Relaxed structures from a DFT study of an O vacancy near the interface of amorphous SiO2 on amorphous InGaZnO4

They can include metastable forms and reference structures, such as a clean host or a free molecule. Learned potentials proposed many of the starting structures, and made any amorphous part.

A reaction's end (Ga20HIn20O149Si35Zn20, charge +1), relaxed in HSE06:
245
Lattice="11 0 0 0 11 0 0 0 26.3236" pbc="T T T"
O 6.842 4.555 0.011
O 4.703 10.326 0.024
Si 9.28 10.08 0.058
O 7.586 9.989 0.177
O 9.749 0.552 0.328
O 6.678 1.907 0.442
Zn 8.823 2.135 0.492
Zn 0.44 5.827 0.503
O 1.555 7.504 0.545
O 4.611 3.772 0.576
Ga 6.215 0.161 0.707
O 2.139 2.474 0.717
O 2.075 10.414 0.817
In 5.381 5.811 0.928
O 9.546 6.062 0.985
O 6.676 7.439 1.097
O 9.971 9.071 1.144
In 8.64 7.609 1.885
Ga 0.908 8.772 1.905
O 9.012 3.291 2.034
Zn 2.978 3.844 1.965
O 1.042 4.751 2.12
In 1.782 0.982 2.179
O 5.962 10.833 2.482
O 4.301 5.431 2.686
Ga 10.647 3.643 2.753
Zn 4.535 9.437 2.758
O 2.669 8.494 2.897
O 10.889 7.555 3.093
O 0.311 1.999 3.192
O 5.917 2.901 3.236
O 0.667 10.235 3.164
Zn 7.779 2.58 3.259
O 3.423 10.976 3.375
O 3.042 2.541 3.476
O 8.104 8.625 3.623
Zn 3.65 7.006 3.693
Zn 0.723 5.937 3.761
Zn 7.393 10.395 3.773
Ga 5.521 4.577 3.853
O 6.984 5.686 3.935
In 4.926 1.266 4.021
O 8.405 1.025 4.217
Ga 2.15 9.919 4.201
O 5.088 8.256 4.294
O 10.309 4.586 4.378
In 9.925 8.431 4.729
Zn 6.838 7.484 4.84
In 10.488 1.073 4.897
O 2.337 6.144 4.88
Ga 2.471 2.214 5.211
In 8.427 5.008 5.317
O 6.135 10.942 5.256
O 1.634 0.558 5.497
O 4.709 4.654 5.497
O 7.229 3.3 5.677
O 9.977 10.196 5.734
O 8.641 7.031 5.804
O 2.58 9.087 5.766
O 4.128 1.813 5.96
Zn 5.015 9.373 5.976
O 0.155 7.408 6.123
In 7.641 1.251 6.238
Zn 10.737 3.493 6.197
O 1.741 3.608 6.182
Ga 1.936 7.453 6.215
Ga 3.058 4.942 6.324
Ga 5.611 3.652 6.818
O 6.213 8.024 6.939
O 9.499 4.856 7.221
H 10.972 1.117 7.321
In 2.064 10.546 7.345
O 2.933 6.488 7.392
Ga 9.938 6.794 7.394
O 6.069 1.951 7.605
O 4.238 10.191 7.598
Ga 4.492 1.017 7.744
Zn 9.829 10.081 7.658
O 3.88 3.983 7.829
O 6.565 4.98 7.78
O 7.783 10.774 7.817
Ga 7.408 8.918 7.993
O 0.059 0.542 8.107
O 8.643 2.269 8.197
Zn 5.521 6.591 8.208
O 9.161 8.334 8.209
O 2.752 1.303 8.452
Ga 8.023 4.027 8.508
O 1.512 8.981 8.513
Ga 2.499 3.123 8.677
O 0.296 6.41 8.731
O 0.689 3.419 8.989
Ga 7.046 1.214 9.187
Zn 10.251 1.996 9.278
In 2.255 7.131 9.348
O 4.416 7.58 9.468
Ga 10.805 4.939 9.624
O 5.156 0.653 9.669
O 6.84 8.934 9.742
In 4.809 9.572 9.805
O 6.917 3.058 9.88
O 8.952 4.943 9.855
Zn 1.026 9.617 10.274
O 3.382 3.122 10.413
Zn 5.246 3.797 10.489
O 7.802 0.535 10.745
O 6.098 5.657 10.689
O 3.138 5.812 10.726
O 10.365 10.421 10.706
O 2.996 10.115 10.895
In 3.261 1.131 10.991
In 8.431 9.485 10.982
O 9.848 2.361 11.227
Ga 7.889 5.738 11.203
Ga 4.674 6.652 11.322
O 1.451 8.012 11.272
O 0.42 5.01 11.373
Zn 2.284 4.318 11.544
O 8.761 7.286 11.631
In 7.781 2.392 11.747
Ga 10.692 0.822 11.915
O 1.362 1.552 11.929
O 4.824 8.39 12.074
O 5.723 2.531 12.247
Zn 10.267 3.908 12.521
O 7.876 4.416 12.534
In 0.387 6.821 12.561
In 2.807 8.903 12.815
O 7.649 9.454 12.929
O 3.635 1.212 13.089
O 4.624 5.576 13.107
O 9.975 10.966 13.395
O 5.946 0.133 13.538
Si 5.165 1.556 13.496
O 2.43 4.172 13.486
O 2.313 6.845 13.539
Ga 5.833 9.129 13.521
Zn 8.544 7.782 13.555
O 10.215 5.527 13.694
O 10.422 8.329 13.665
O 1.399 10.076 13.779
Zn 7.91 0.111 13.922
O 8.262 2.012 13.947
O 10.818 2.664 13.946
In 6.166 4.215 13.889
In 1.912 2.117 13.964
Si 3.207 5.547 13.962
Si 10.872 9.805 14.153
O 6.714 7.689 14.443
O 4.178 9.194 14.519
O 5.32 2.54 14.731
Si 9.508 2.496 14.898
Si 9.794 5.407 15.249
O 9.129 3.955 15.498
O 3.5 5.571 15.539
O 8.721 6.606 15.53
O 6.461 5.254 15.553
Si 7.071 6.695 15.688
O 10.359 9.936 15.696
O 2.112 1.975 15.933
O 9.831 1.484 16.106
O 0.109 5.587 16.14
Si 4.124 9.677 16.085
O 5.438 10.6 16.25
O 7.927 10.807 16.412
O 2.798 10.491 16.467
Si 9.547 10.977 16.622
Si 2.49 0.967 17.105
O 4.451 3.704 17.103
Si 3.638 5.073 17.07
O 6.691 7.361 17.096
O 4.293 8.453 17.105
Si 6.547 0.173 17.251
O 6.341 1.76 17.454
O 2.137 4.908 17.67
Si 0.623 5.469 17.657
Si 5.295 7.476 17.91
O 3.799 1.381 17.982
Si 4.978 2.484 17.987
O 4.482 6.095 18
O 1.285 0.866 18.173
O 9.932 10.748 18.154
O 0.588 6.971 18.262
O 10.608 4.526 18.491
O 6.507 10.469 18.701
Si 10.945 0.68 19.023
O 10.118 2.048 19.236
O 5.759 8.05 19.354
O 5.325 3.028 19.473
O 2.596 8.101 19.582
Si 10.339 3.549 19.75
Si 1.158 7.369 19.708
Si 5.878 9.585 19.9
O 4.345 9.945 20.295
O 0.279 0.01 20.439
O 3.094 3.972 20.47
O 0.166 8.383 20.478
O 9.072 4.044 20.642
O 1.348 6.016 20.554
O 0.629 3.514 20.705
Si 4.672 3.812 20.709
Si 3.327 8.818 20.842
O 5.234 5.324 20.884
Si 1.753 4.567 21.111
O 6.715 9.789 21.25
Si 0.606 9.706 21.317
O 4.029 7.647 21.726
O 2.179 9.577 21.686
O 4.922 2.985 22.068
Si 4.984 6.391 22.071
Si 8.786 3.948 22.232
O 6.441 6.957 22.421
O 7.504 3.025 22.523
O 1.886 4.738 22.704
O 10.819 9.79 22.703
O 8.867 8.035 22.796
Si 6.753 10.364 22.78
O 6.064 0.82 22.898
O 8.518 5.41 22.911
Si 6.089 2.416 23.017
O 10.126 3.418 22.962
O 8.336 10.608 23.067
Si 7.84 6.862 23.174
O 4.335 5.569 23.337
Si 9.414 9.455 23.376
O 6.108 9.358 23.841
Si 2.896 5.052 23.909
O 5.767 2.874 24.54
Si 10.523 3.47 24.531
O 0.683 2.388 24.824
O 2.939 3.677 24.781
O 2.35 6.318 24.78
O 7.583 6.886 24.787
O 9.631 9.376 24.966
O 2.901 0.902 25.1
O 10.841 4.961 25.123
O 2.799 9.075 25.072
O 9.081 3.211 25.267
Si 2.195 2.36 25.419
In 6.21 8.428 25.615
In 8.668 5.276 25.664
Si 2.746 7.577 25.726
Si 3.106 10.471 25.882
Si 5.914 3.221 26.107
O 4.302 7.298 26.199
